Relaxed point defects in PdSi64 (P-43m)

Each is one defect in a periodic cell, named by the atoms that it adds and removes. Nearby atoms may have rearranged, and its site needn't be the most stable one. Unless it was free, the lattice is the bulk crystal's, which may come from another functional.

Al in place of one Si atom (AlPd2Si127, charge -1), relaxed in r2SCAN:
130
Lattice="10.9106 10.9106 0 10.9106 0 -10.9106 0 10.9106 -10.9106" pbc="T T T"
Si 17.731 17.729 -20.456
Al 12.359 12.359 -20.36
Si 15.031 15.03 -20.442
Si 20.405 20.404 -20.399
Si 10.88 10.885 -19.057
Si 16.382 16.383 -19.095
Si 19.066 19.062 -19.068
Si 13.728 13.724 -19.011
Si 12.256 9.54 -17.723
Si 9.538 12.258 -17.722
Si 15.027 12.287 -17.704
Si 12.291 15.024 -17.704
Si 17.733 15.005 -17.724
Si 15.004 17.734 -17.726
Si 20.463 17.724 -17.719
Si 17.728 20.46 -17.72
Si 10.917 8.176 -16.358
Si 8.177 10.917 -16.358
Si 13.635 10.913 -16.38
Si 10.914 13.635 -16.38
Si 16.38 13.636 -16.353
Si 13.636 16.38 -16.354
Si 19.097 16.367 -16.363
Si 16.368 19.097 -16.366
Si 12.269 6.811 -15.006
Si 9.544 9.544 -15.003
Si 15.008 9.555 -15.016
Si 6.811 12.267 -15.006
Si 12.279 12.278 -15.01
Si 17.728 12.275 -15.003
Si 9.557 15.006 -15.015
Si 15.005 15.004 -14.998
Si 20.464 15.009 -15.003
Si 12.277 17.726 -15.003
Si 17.731 17.731 -14.997
Si 15.012 20.461 -15.004
Si 13.682 8.144 -13.678
Si 10.913 10.913 -13.66
Si 8.144 13.679 -13.68
Si 19.06 13.665 -13.673
Si 13.671 19.055 -13.674
Si 10.918 5.461 -13.641
Si 8.185 8.184 -13.636
Si 5.459 10.918 -13.641
Si 16.368 10.91 -13.642
Si 13.638 13.638 -13.642
Si 10.91 16.368 -13.642
Si 16.368 16.365 -13.634
Si 12.26 4.094 -12.279
Si 9.545 6.815 -12.273
Si 15.009 6.804 -12.265
Si 6.815 9.543 -12.275
Si 12.336 9.486 -12.33
Si 17.731 9.544 -12.276
Si 4.093 12.259 -12.28
Si 9.488 12.332 -12.327
Si 15.006 12.278 -12.279
Si 20.4 12.331 -12.326
Si 6.807 15.006 -12.265
Si 12.279 15.005 -12.278
Si 17.728 15.008 -12.266
Si 9.546 17.729 -12.275
Si 15.012 17.723 -12.266
Si 12.338 20.393 -12.333
Si 10.882 2.76 -10.941
Si 13.637 5.443 -10.909
Si 8.181 5.46 -10.901
Si 5.46 8.18 -10.902
Si 10.915 8.16 -10.911
Si 16.369 8.181 -10.913
Pd 0.041 10.928 -10.899
Si 2.759 10.882 -10.945
Si 8.158 10.915 -10.911
Pd 10.914 10.907 -10.92
Si 13.662 10.908 -10.915
Si 19.083 10.91 -10.915
Si 5.442 13.637 -10.91
Si 16.369 13.635 -10.909
Si 10.908 13.661 -10.914
Si 8.182 16.368 -10.913
Si 13.636 16.368 -10.908
Si 10.912 19.083 -10.917
Si 9.543 4.093 -9.56
Si 6.813 6.812 -9.554
Si 4.092 9.544 -9.563
Si 12.279 6.809 -9.541
Si 9.493 9.494 -9.488
Si 15.008 9.541 -9.542
Si 6.809 12.28 -9.54
Si 12.329 12.326 -9.488
Si 17.735 12.275 -9.543
Si 9.542 15.006 -9.541
Si 15.013 15.01 -9.549
Si 12.275 17.734 -9.544
Si 8.194 2.725 -8.186
Si 10.914 5.441 -8.186
Si 5.457 5.459 -8.184
Si 2.723 8.197 -8.188
Si 13.637 8.182 -8.186
Si 5.441 10.913 -8.187
Si 10.91 10.911 -8.16
Si 16.37 10.91 -8.185
Si 8.18 13.639 -8.184
Si 10.912 16.368 -8.185
Si 8.149 8.147 -8.148
Si 13.674 13.67 -8.149
Si 6.823 4.086 -6.825
Si 4.084 6.825 -6.826
Si 9.558 6.806 -6.816
Si 12.279 9.541 -6.813
Si 6.807 9.555 -6.817
Si 9.541 12.279 -6.813
Si 15.013 12.268 -6.808
Si 12.272 15.01 -6.809
Si 5.458 2.73 -5.456
Si 2.729 5.459 -5.457
Si 8.184 5.453 -5.461
Si 5.453 8.182 -5.462
Si 10.91 8.18 -5.454
Si 8.18 10.909 -5.456
Si 13.637 10.912 -5.453
Si 10.913 13.637 -5.454
Si 4.087 4.087 -4.089
Si 6.819 6.817 -4.095
Si 9.547 9.546 -4.092
Si 12.277 12.276 -4.086
Si 2.726 2.727 -2.721
Si 5.455 5.453 -2.733
Si 8.182 8.181 -2.733
Si 10.911 10.908 -2.739

Al in place of one Si atom (AlPd2Si127, atomic moments summing to 0.5 μB), relaxed in r2SCAN:
130
Lattice="10.9106 10.9106 0 10.9106 0 -10.9106 0 10.9106 -10.9106" pbc="T T T"
Pd 10.975 11.047 -21.681
Si 17.719 17.723 -20.466
Al 12.45 12.41 -20.368
Si 15.027 15.028 -20.441
Si 20.377 20.387 -20.445
Si 10.829 10.844 -19.074
Si 16.377 16.382 -19.086
Si 19.045 19.049 -19.065
Si 13.744 13.75 -18.946
Si 12.282 9.557 -17.749
Si 9.549 12.289 -17.743
Si 15.049 12.285 -17.684
Si 17.739 15.007 -17.724
Si 12.285 15.055 -17.678
Si 15.006 17.744 -17.724
Si 20.469 17.731 -17.726
Si 17.728 20.47 -17.722
Si 10.917 8.19 -16.371
Si 8.191 10.917 -16.368
Si 13.636 10.922 -16.374
Si 10.918 13.645 -16.372
Si 19.099 16.375 -16.364
Si 16.37 19.102 -16.36
Si 16.392 13.645 -16.34
Si 13.643 16.401 -16.335
Si 12.272 6.813 -15.013
Si 9.554 9.551 -15.006
Si 15.002 9.553 -15.015
Si 6.82 12.275 -15.013
Si 12.278 12.282 -15.006
Si 17.729 12.275 -14.997
Si 9.551 15.011 -15.013
Si 15.006 15.008 -14.994
Si 20.463 15.013 -15.005
Si 12.276 17.74 -14.989
Si 17.737 17.736 -14.998
Si 15.011 20.468 -15.001
Si 13.675 8.143 -13.676
Si 10.916 10.917 -13.656
Si 8.145 13.682 -13.675
Si 19.053 13.673 -13.674
Si 13.664 19.074 -13.659
Si 10.914 5.459 -13.638
Si 8.191 8.188 -13.638
Si 5.47 10.915 -13.643
Si 16.353 10.916 -13.644
Si 13.636 13.644 -13.639
Si 10.91 16.368 -13.642
Si 16.366 16.375 -13.636
Si 12.267 4.087 -12.274
Si 9.551 6.82 -12.273
Si 15.001 6.802 -12.263
Si 6.826 9.546 -12.273
Si 12.336 9.487 -12.327
Si 17.706 9.539 -12.287
Si 4.103 12.265 -12.281
Si 9.491 12.335 -12.326
Si 14.999 12.282 -12.275
Si 20.385 12.327 -12.32
Si 6.801 15.004 -12.263
Si 12.277 15.009 -12.276
Si 17.724 15.015 -12.264
Si 9.533 17.718 -12.282
Si 15.009 17.73 -12.261
Si 12.314 20.41 -12.303
Si 10.862 2.761 -10.933
Si 13.63 5.443 -10.9
Si 8.184 5.463 -10.906
Si 5.475 8.175 -10.905
Si 10.917 8.163 -10.908
Si 16.354 8.182 -10.909
Si 2.784 10.867 -10.931
Si 8.166 10.918 -10.908
Pd 10.915 10.91 -10.918
Si 13.657 10.912 -10.913
Si 19.044 10.916 -10.925
Si 5.445 13.633 -10.899
Si 16.361 13.642 -10.911
Si 10.909 13.663 -10.912
Si 8.178 16.36 -10.91
Si 13.638 16.367 -10.909
Si 10.909 19.06 -10.92
Si 6.821 6.811 -9.551
Si 4.118 9.532 -9.553
Si 9.539 4.101 -9.549
Si 12.276 6.813 -9.535
Si 9.497 9.495 -9.484
Si 14.999 9.545 -9.538
Si 6.819 12.28 -9.535
Si 12.327 12.329 -9.485
Si 17.717 12.282 -9.537
Si 9.545 15.007 -9.539
Si 15.01 15.012 -9.544
Si 12.279 17.726 -9.538
Si 8.176 2.738 -8.188
Si 5.458 5.461 -8.186
Si 10.912 5.451 -8.176
Si 2.737 8.185 -8.192
Si 13.632 8.187 -8.18
Si 5.453 10.916 -8.181
Si 10.91 10.914 -8.157
Si 16.36 10.913 -8.18
Si 8.187 13.641 -8.18
Si 10.914 16.365 -8.18
Si 8.152 8.151 -8.145
Si 13.671 13.673 -8.146
Si 6.816 4.094 -6.818
Si 4.091 6.82 -6.821
Si 9.553 6.812 -6.806
Si 12.275 9.545 -6.807
Si 6.811 9.553 -6.81
Si 9.546 12.28 -6.809
Si 15.007 12.273 -6.804
Si 12.274 15.009 -6.804
Si 5.456 2.731 -5.454
Si 2.732 5.457 -5.454
Si 8.178 5.458 -5.456
Si 5.451 8.185 -5.458
Si 8.182 10.915 -5.452
Si 10.909 8.186 -5.445
Si 13.635 10.914 -5.449
Si 10.913 13.639 -5.449
Si 4.088 4.086 -4.085
Si 6.81 6.817 -4.091
Si 9.534 9.543 -4.084
Si 12.275 12.276 -4.081
Si 2.728 2.725 -2.717
Si 5.449 5.453 -2.726
Si 8.171 8.178 -2.73
Si 10.903 10.914 -2.729

One interstitial H atom (HPdSi64, charge +1), loosely relaxed in r2SCAN:
66
Lattice="10.9106 0 0 0 10.9106 0 0 0 10.9106" pbc="T T T"
Pd 0.05 0.186 0.37
Si 6.825 1.35 1.344
Si 1.665 1.593 1.317
Si 4.176 4.162 1.324
Si 1.377 6.797 1.342
Si 6.86 6.84 1.349
Si 9.448 9.422 1.273
Si 9.547 4.094 1.368
Si 4.116 9.522 1.361
Si 8.187 2.71 2.702
Si 0.009 5.455 2.713
Si 5.515 5.486 2.715
Si 2.744 8.153 2.701
Si 5.464 10.907 2.709
H 1.181 0.976 2.777
Si 2.885 2.884 2.793
Si 8.178 8.173 2.781
Si 10.855 10.82 2.812
Si 4.121 1.358 4.094
Si 9.519 1.36 4.098
Si 1.361 4.114 4.1
Si 6.831 4.076 4.073
Si 4.103 6.804 4.076
Si 9.563 6.799 4.098
Si 1.375 9.472 4.095
Si 6.806 9.559 4.098
Si 0.012 2.705 5.435
Si 8.187 5.432 5.436
Si 5.455 8.169 5.438
Si 2.718 10.896 5.417
Si 5.48 2.718 5.453
Si 2.744 5.453 5.455
Si 0.008 8.141 5.47
Si 8.18 10.897 5.46
Si 1.37 1.345 6.797
Si 6.835 1.366 6.82
Si 4.103 4.08 6.806
Si 9.566 4.082 6.79
Si 1.385 6.806 6.83
Si 6.819 6.801 6.793
Si 9.545 9.522 6.803
Si 4.091 9.552 6.783
Si 5.459 10.899 8.142
Si 10.909 10.895 8.147
Si 2.74 2.704 8.154
Si 8.182 2.755 8.161
Si 0.02 5.422 8.158
Si 5.464 5.444 8.166
Si 2.761 8.179 8.163
Si 8.184 8.153 8.154
Si 4.111 1.356 9.512
Si 9.514 1.362 9.497
Si 1.385 4.065 9.522
Si 6.82 4.092 9.542
Si 4.103 6.81 9.531
Si 9.545 6.772 9.498
Si 1.362 9.522 9.523
Si 6.795 9.516 9.491
Si 5.469 2.713 10.89
Si 10.909 2.755 10.908
Si 2.739 5.445 10.879
Si 8.194 5.446 10.899
Si 0.001 8.106 10.862
Si 5.47 8.166 10.892
Si 2.788 10.88 10.891
Si 8.127 10.88 10.851

One interstitial H atom (HPdSi64, charge -1), loosely relaxed in r2SCAN:
66
Lattice="10.9106 0 0 0 10.9106 0 0 0 10.9106" pbc="T T T"
Si 2.759 5.434 0.001
Si 5.473 8.148 0
Si 0.065 2.798 0.059
Si 8.112 10.843 0.059
Si 1.407 1.329 1.397
Si 6.799 1.325 1.411
Si 4.117 4.063 1.356
Si 9.582 4.108 1.411
Si 1.398 6.792 1.379
Si 6.844 6.791 1.356
Si 4.115 9.509 1.379
Si 9.578 9.501 1.396
Si 2.76 2.709 2.737
Si 8.216 2.691 2.729
Si 5.487 5.421 2.723
Si 8.199 8.148 2.737
Si 2.753 8.154 2.746
Si 0.023 5.459 2.757
Si 0.033 10.874 2.77
Si 5.447 10.884 2.758
Si 4.085 1.332 4.11
Si 9.565 1.341 4.114
Si 1.381 4.071 4.093
Si 6.848 4.059 4.091
Si 4.122 6.785 4.1
Si 9.575 6.822 4.109
Si 1.392 9.514 4.131
Si 6.836 9.526 4.093
Si 5.462 2.699 5.44
Si 8.209 5.445 5.44
Si 0.037 2.698 5.461
Si 2.748 5.423 5.458
Si 0.014 8.171 5.487
Si 5.485 8.16 5.459
Si 2.736 10.893 5.487
Si 8.209 10.868 5.463
Si 1.366 1.324 6.847
Si 6.811 1.322 6.791
Si 4.108 4.066 6.823
Si 9.585 4.097 6.79
Si 1.381 6.794 6.824
Si 6.841 6.798 6.824
Si 4.113 9.526 6.824
Si 9.585 9.541 6.848
Si 8.112 2.795 8.055
Si 10.891 0.018 8.187
Si 2.747 2.693 8.182
Si 0.025 5.435 8.196
Si 5.454 5.452 8.177
Si 2.766 8.142 8.174
Si 8.214 8.161 8.181
Si 5.473 10.881 8.196
Si 1.403 4.075 9.549
Si 6.805 4.103 9.529
Si 1.393 9.514 9.486
Si 6.834 9.504 9.55
Si 4.101 1.337 9.561
Si 4.107 6.8 9.554
Si 9.569 6.807 9.56
Si 9.057 1.851 9.9
Pd 10.633 0.283 10.598
Si 5.479 2.694 10.906
H 8.22 2.688 10.85
Si 8.213 5.429 10.906
Si 0.054 8.15 10.907
Si 2.756 10.853 10.907

One interstitial H atom (HPdSi64, atomic moments summing to 0.4 μB), loosely relaxed in r2SCAN:
66
Lattice="10.9106 0 0 0 10.9106 0 0 0 10.9106" pbc="T T T"
Si 0.079 2.8 0.049
Si 2.755 5.434 0.006
Si 0.043 8.123 0.016
Si 5.474 8.152 0.006
Si 8.109 10.828 0.049
Si 2.783 10.864 0.016
Si 1.421 1.344 1.388
Si 6.8 1.32 1.412
Si 4.118 4.066 1.359
Si 9.587 4.107 1.412
Si 1.398 6.781 1.395
Si 6.842 6.789 1.358
Si 4.126 9.509 1.394
Si 9.564 9.487 1.388
Si 2.757 2.723 2.743
Si 8.216 2.691 2.727
Si 5.48 5.428 2.724
Si 2.755 8.152 2.747
Si 8.185 8.152 2.742
Si 0.026 10.882 2.742
Si 0.019 5.462 2.775
Si 5.445 10.888 2.775
Si 4.078 1.345 4.116
Si 9.568 1.339 4.102
Si 1.378 4.074 4.105
Si 6.843 4.065 4.082
Si 4.119 6.788 4.103
Si 9.563 6.83 4.115
Si 1.385 9.522 4.108
Si 6.833 9.53 4.105
Si 5.459 2.712 5.439
Si 8.196 5.449 5.438
Si 0.023 2.701 5.461
Si 2.748 5.428 5.461
Si 0.014 8.181 5.478
Si 5.479 8.159 5.46
Si 2.727 10.893 5.477
Si 8.206 10.884 5.461
Si 1.37 1.349 6.847
Si 6.802 1.332 6.785
Si 4.109 4.075 6.826
Si 9.575 4.105 6.785
Si 1.375 6.797 6.817
Si 6.832 6.798 6.826
Si 4.11 9.532 6.817
Si 9.558 9.538 6.848
Si 8.095 2.812 8.05
Si 2.756 2.703 8.188
Si 0.023 5.437 8.186
Si 5.443 5.464 8.186
Si 2.773 8.135 8.159
Si 8.204 8.151 8.188
Si 0.072 10.836 8.172
Si 5.47 10.884 8.186
Si 1.407 4.086 9.538
Si 6.795 4.111 9.536
Si 6.822 9.5 9.539
Si 4.108 1.337 9.554
Si 4.1 6.807 9.564
Si 9.57 6.798 9.554
Si 1.434 9.473 9.553
Si 9.057 1.85 9.882
Pd 10.64 0.273 10.563
H 8.263 2.645 10.857
Si 5.478 2.691 10.909
Si 8.216 5.428 10.909

One interstitial Ag atom (AgPdSi64, charge +1), loosely relaxed in r2SCAN:
66
Lattice="10.9106 0 0 0 10.9106 0 0 0 10.9106" pbc="T T T"
Si 10.895 2.788 0.006
Pd 0.373 10.891 0.181
Ag 3.787 1.363 1.327
Si 6.833 1.374 1.34
Si 9.502 4.124 1.344
Si 1.339 6.835 1.338
Si 4.098 9.479 1.314
Si 4.1 4.175 1.37
Si 6.832 6.834 1.354
Si 9.5 9.532 1.377
Si 1.249 1.648 1.613
Si 8.168 2.748 2.712
Si 5.48 5.495 2.73
Si 10.87 5.49 2.696
Si 2.702 8.189 2.701
Si 8.173 8.177 2.741
Si 5.48 10.876 2.727
Si 10.88 0.028 2.768
Si 2.737 2.941 2.928
Si 9.498 1.382 4.09
Si 6.821 4.112 4.087
Si 4.065 6.833 4.069
Si 9.542 6.836 4.099
Si 6.816 9.535 4.101
Si 1.362 9.568 4.069
Si 4.111 1.388 4.153
Si 1.256 4.205 4.174
Si 2.714 0.006 5.447
Si 8.153 0.014 5.437
Si 0.007 8.202 5.436
Si 5.433 8.18 5.432
Si 10.866 2.731 5.457
Si 5.488 2.753 5.475
Si 2.716 5.492 5.462
Si 8.184 5.463 5.452
Si 1.343 1.376 6.793
Si 6.839 1.376 6.822
Si 4.069 4.099 6.801
Si 9.538 4.107 6.828
Si 1.353 6.832 6.804
Si 6.795 6.823 6.792
Si 9.506 9.546 6.769
Si 4.096 9.562 6.791
Si 2.786 8.131 8.118
Si 8.167 8.179 8.144
Si 5.484 10.903 8.139
Si 10.875 10.901 8.101
Si 2.702 2.735 8.156
Si 8.196 2.732 8.186
Si 0.003 5.465 8.172
Si 5.443 5.454 8.15
Si 4.095 1.35 9.45
Si 1.292 9.403 9.353
Si 9.553 1.362 9.543
Si 1.36 4.101 9.537
Si 6.826 4.122 9.506
Si 4.106 6.807 9.542
Si 9.508 6.809 9.511
Si 6.819 9.542 9.514
Si 2.775 10.692 10.662
Si 5.478 2.763 10.847
Si 2.711 5.474 10.894
Si 8.157 5.471 10.891
Si 10.866 8.149 10.869
Si 5.49 8.161 10.878
Si 8.164 10.896 10.888

One interstitial Ag atom (AgPdSi64, charge +3), loosely relaxed in r2SCAN:
66
Lattice="10.9106 0 0 0 10.9106 0 0 0 10.9106" pbc="T T T"
Si 5.413 2.714 0.026
Si 2.729 5.435 0.009
Si 8.193 5.495 0.026
Si 0.011 8.134 0.009
Si 5.471 8.177 0.01
Si 2.773 10.897 0.009
Pd 10.445 0.455 0.066
Si 0.163 2.86 0.163
Si 8.044 10.741 0.171
Si 1.479 1.362 1.434
Si 4.077 4.096 1.381
Si 1.387 6.802 1.37
Si 6.81 6.829 1.382
Si 9.548 9.426 1.438
Si 4.105 9.521 1.37
Si 6.723 1.338 1.474
Si 9.569 4.182 1.473
Si 5.44 5.465 2.737
Si 2.751 8.157 2.727
Si 8.179 2.728 2.797
Si 2.777 2.757 2.819
Si 0.057 5.497 2.796
Si 8.148 8.128 2.819
Si 5.408 10.85 2.798
Si 0.013 10.895 2.766
Si 4.103 1.349 4.127
Si 9.558 1.35 4.101
Si 1.371 4.093 4.135
Si 6.793 4.114 4.096
Si 4.094 6.814 4.113
Si 9.559 6.803 4.126
Si 1.389 9.519 4.076
Si 6.815 9.536 4.135
Si 0.035 8.149 5.436
Si 2.759 10.872 5.436
Si 0.01 2.705 5.462
Si 5.459 2.736 5.456
Si 2.747 5.45 5.488
Si 8.17 5.449 5.456
Si 5.457 8.161 5.489
Si 8.203 10.898 5.462
Si 6.791 1.335 6.773
Si 1.433 1.359 6.762
Si 4.099 4.075 6.831
Si 9.573 4.12 6.772
Si 1.377 6.818 6.829
Si 6.832 6.81 6.832
Si 4.09 9.531 6.83
Si 9.549 9.476 6.763
Si 0.167 10.742 8.009
Si 8.11 2.799 8.072
Si 2.752 2.695 8.181
Si 0 5.455 8.172
Si 5.444 5.464 8.171
Si 2.751 8.156 8.198
Si 8.212 8.158 8.182
Si 5.453 10.908 8.172
Si 9.63 1.297 8.996
Si 4.105 1.345 9.547
Si 1.375 4.083 9.484
Si 9.561 6.803 9.547
Si 6.824 9.534 9.487
Si 6.771 4.137 9.582
Si 4.103 6.804 9.554
Si 1.392 9.515 9.589
Ag 8.43 2.473 10.83

One interstitial Ag atom (AgPdSi64, charge -1), loosely relaxed in r2SCAN:
66
Lattice="10.9106 0 0 0 10.9106 0 0 0 10.9106" pbc="T T T"
Pd 0.718 0.294 0.328
Ag 3.223 1.266 1.267
Si 9.534 4.083 1.318
Si 1.35 6.818 1.349
Si 4.142 9.462 1.326
Si 9.557 9.548 1.342
Si 6.817 1.356 1.351
Si 4.149 4.164 1.381
Si 6.88 6.827 1.357
Si 0.869 2.056 2.056
Si 8.21 2.701 2.696
Si 10.89 5.446 2.689
Si 5.525 5.492 2.728
Si 2.734 8.171 2.702
Si 8.204 8.197 2.725
Si 5.444 10.898 2.706
Si 10.904 10.886 2.757
Si 2.875 2.996 2.991
Si 9.531 1.325 4.083
Si 6.853 4.08 4.077
Si 4.094 6.816 4.082
Si 9.563 6.823 4.078
Si 1.381 9.542 4.076
Si 6.796 9.54 4.083
Si 4.149 1.385 4.159
Si 1.298 4.191 4.184
Si 10.891 2.696 5.44
Si 8.206 5.449 5.443
Si 0.025 8.166 5.434
Si 5.437 8.179 5.443
Si 2.736 10.907 5.449
Si 8.157 10.896 5.423
Si 5.524 2.731 5.489
Si 2.739 5.491 5.486
Si 1.35 1.354 6.811
Si 6.879 1.36 6.824
Si 4.092 4.086 6.811
Si 9.561 4.081 6.818
Si 1.37 6.825 6.827
Si 6.803 6.805 6.799
Si 9.51 9.519 6.753
Si 4.095 9.56 6.827
Si 5.515 10.905 8.135
Si 10.844 10.887 8.101
Si 2.734 2.705 8.167
Si 8.203 2.729 8.194
Si 0.023 5.433 8.166
Si 5.436 5.449 8.172
Si 2.733 8.175 8.17
Si 8.182 8.159 8.155
Si 1.203 9.43 9.422
Si 4.142 1.333 9.46
Si 9.557 1.344 9.542
Si 1.38 4.074 9.542
Si 6.796 4.089 9.534
Si 9.511 6.759 9.515
Si 6.822 9.53 9.527
Si 4.094 6.829 9.554
Si 3.002 10.466 10.461
Si 5.445 2.713 10.895
Si 10.908 2.746 10.886
Si 8.159 5.427 10.892
Si 2.734 5.453 10.903
Si 5.516 8.136 10.9
Si 10.844 8.11 10.882
Si 8.178 10.891 10.887

One interstitial Ag atom (AgPdSi64, charge +2, atomic moments summing to 0.5 μB), loosely relaxed in r2SCAN:
66
Lattice="10.9106 0 0 0 10.9106 0 0 0 10.9106" pbc="T T T"
Si 5.413 2.708 0.029
Si 0.146 2.85 0.026
Si 2.768 5.448 0.001
Si 8.187 5.484 0.01
Si 0.02 8.118 0.005
Si 2.775 10.887 0.001
Pd 10.29 0.49 0.243
Si 7.987 10.693 0.226
Si 1.466 1.365 1.385
Si 4.087 4.092 1.39
Si 9.573 4.147 1.411
Si 1.389 6.78 1.364
Si 6.805 6.812 1.377
Si 4.095 9.502 1.365
Si 6.68 1.301 1.515
Si 9.566 9.387 1.457
Si 5.458 5.441 2.74
Si 2.74 8.142 2.722
Si 2.743 2.74 2.78
Si 8.177 2.709 2.77
Si 0.027 5.475 2.77
Si 8.131 8.126 2.805
Si 5.36 10.832 2.827
Si 0.017 10.885 2.763
Si 9.561 1.345 4.096
Si 4.081 1.367 4.133
Si 1.361 4.087 4.119
Si 6.821 4.099 4.102
Si 4.101 6.804 4.102
Si 9.561 6.813 4.121
Si 1.406 9.526 4.081
Si 6.808 9.531 4.141
Si 0.03 8.173 5.443
Si 2.765 10.877 5.447
Si 0.007 2.703 5.458
Si 5.475 2.72 5.457
Si 2.739 5.443 5.462
Si 8.183 5.457 5.454
Si 5.456 8.154 5.484
Si 8.199 10.9 5.456
Si 1.421 1.343 6.771
Si 6.82 1.341 6.799
Si 4.102 4.075 6.81
Si 9.576 4.124 6.778
Si 1.385 6.822 6.816
Si 6.838 6.814 6.833
Si 4.106 9.533 6.838
Si 9.552 9.512 6.786
Si 8.151 2.786 8.083
Si 0.123 10.793 8.064
Si 2.765 2.688 8.163
Si 0.019 5.456 8.166
Si 5.433 5.467 8.158
Si 2.745 8.165 8.19
Si 8.219 8.162 8.183
Si 5.473 10.905 8.178
Si 9.904 1.595 9.11
Si 4.114 1.339 9.543
Si 1.45 4.127 9.477
Si 6.771 4.139 9.55
Si 4.109 6.822 9.549
Si 9.567 6.795 9.54
Si 6.826 9.519 9.51
Si 1.389 9.516 9.58
Ag 8.275 2.416 10.819
Si 5.471 8.169 10.907

One interstitial Zn atom (PdSi64Zn, charge +2), loosely relaxed in r2SCAN:
66
Lattice="10.9106 0 0 0 10.9106 0 0 0 10.9106" pbc="T T T"
Pd 0.418 10.726 0.251
Si 6.822 1.381 1.336
Si 9.51 4.125 1.347
Si 1.339 6.839 1.339
Si 4.109 9.493 1.32
Zn 3.858 1.367 1.355
Si 4.079 4.156 1.365
Si 6.818 6.821 1.351
Si 9.465 9.526 1.4
Si 1.304 1.585 1.53
Si 8.159 2.761 2.708
Si 5.464 5.483 2.729
Si 10.872 5.495 2.699
Si 2.696 8.2 2.699
Si 5.479 10.885 2.723
Si 10.874 0.021 2.774
Si 8.157 8.153 2.751
Si 2.711 2.903 2.9
Si 4.1 1.378 4.139
Si 9.5 1.402 4.078
Si 6.814 4.116 4.085
Si 4.063 6.842 4.061
Si 9.541 6.829 4.112
Si 6.819 9.532 4.108
Si 1.355 9.567 4.073
Si 1.259 4.209 4.175
Si 2.705 0.002 5.447
Si 8.161 0.023 5.427
Si 0.001 8.207 5.438
Si 5.431 8.181 5.432
Si 10.863 2.742 5.46
Si 5.481 2.756 5.462
Si 2.722 5.503 5.46
Si 8.175 5.46 5.456
Si 1.343 1.385 6.789
Si 6.832 1.377 6.812
Si 4.071 4.105 6.796
Si 9.53 4.112 6.834
Si 1.345 6.84 6.807
Si 6.796 6.828 6.794
Si 4.095 9.566 6.79
Si 9.507 9.556 6.767
Si 2.696 2.75 8.149
Si 2.796 8.131 8.123
Si 8.166 8.19 8.137
Si 5.481 10.905 8.138
Si 10.881 10.907 8.099
Si 8.196 2.719 8.188
Si 5.447 5.455 8.15
Si 10.905 5.476 8.17
Si 1.3 9.413 9.344
Si 4.097 1.372 9.449
Si 1.355 4.117 9.525
Si 6.834 4.123 9.504
Si 4.109 6.804 9.547
Si 9.503 6.823 9.504
Si 6.82 9.548 9.511
Si 9.566 1.357 9.557
Si 2.787 10.763 10.715
Si 5.461 2.764 10.854
Si 10.905 2.797 10.907
Si 2.703 5.475 10.89
Si 8.165 5.473 10.888
Si 10.864 8.146 10.872
Si 5.494 8.167 10.873
Si 8.16 10.896 10.893

One interstitial Zn atom (PdSi64Zn, charge +1, atomic moments summing to 0.4 μB), loosely relaxed in r2SCAN:
66
Lattice="10.9106 0 0 0 10.9106 0 0 0 10.9106" pbc="T T T"
Pd 0.384 10.707 0.271
Zn 3.896 1.358 1.314
Si 6.816 1.391 1.347
Si 9.514 4.131 1.344
Si 1.338 6.839 1.338
Si 4.1 9.513 1.325
Si 4.089 4.158 1.359
Si 6.817 6.827 1.354
Si 9.448 9.524 1.402
Si 1.319 1.568 1.502
Si 8.177 2.754 2.703
Si 5.464 5.486 2.724
Si 10.877 5.492 2.697
Si 2.703 8.196 2.697
Si 5.477 10.897 2.724
Si 10.873 0.025 2.772
Si 8.151 8.153 2.763
Si 2.732 2.879 2.878
Si 4.11 1.375 4.141
Si 9.504 1.399 4.087
Si 6.818 4.11 4.08
Si 4.067 6.841 4.065
Si 9.54 6.825 4.108
Si 6.811 9.537 4.121
Si 1.356 9.566 4.071
Si 1.274 4.185 4.151
Si 2.711 0.004 5.449
Si 8.162 0.018 5.434
Si 2.722 5.491 5.449
Si 0.001 8.203 5.437
Si 5.434 8.182 5.439
Si 10.869 2.739 5.457
Si 5.483 2.75 5.469
Si 8.176 5.457 5.456
Si 1.344 1.385 6.789
Si 6.832 1.378 6.818
Si 4.076 4.109 6.795
Si 9.531 4.104 6.831
Si 1.35 6.833 6.8
Si 6.795 6.83 6.793
Si 4.092 9.566 6.793
Si 9.509 9.557 6.769
Si 5.468 0.005 8.143
Si 2.701 2.751 8.145
Si 5.452 5.462 8.148
Si 2.792 8.127 8.119
Si 8.16 8.196 8.143
Si 10.88 10.908 8.1
Si 8.195 2.723 8.19
Si 10.902 5.475 8.166
Si 1.297 9.416 9.343
Si 4.089 1.38 9.466
Si 1.356 4.117 9.524
Si 6.83 4.135 9.503
Si 4.108 6.807 9.545
Si 9.504 6.825 9.506
Si 6.808 9.558 9.519
Si 9.56 1.355 9.558
Si 2.756 10.774 10.724
Si 5.47 2.768 10.864
Si 10.902 2.793 10.905
Si 2.71 5.478 10.892
Si 8.165 5.479 10.886
Si 10.858 8.148 10.875
Si 5.481 8.174 10.883
Si 8.149 10.904 10.902
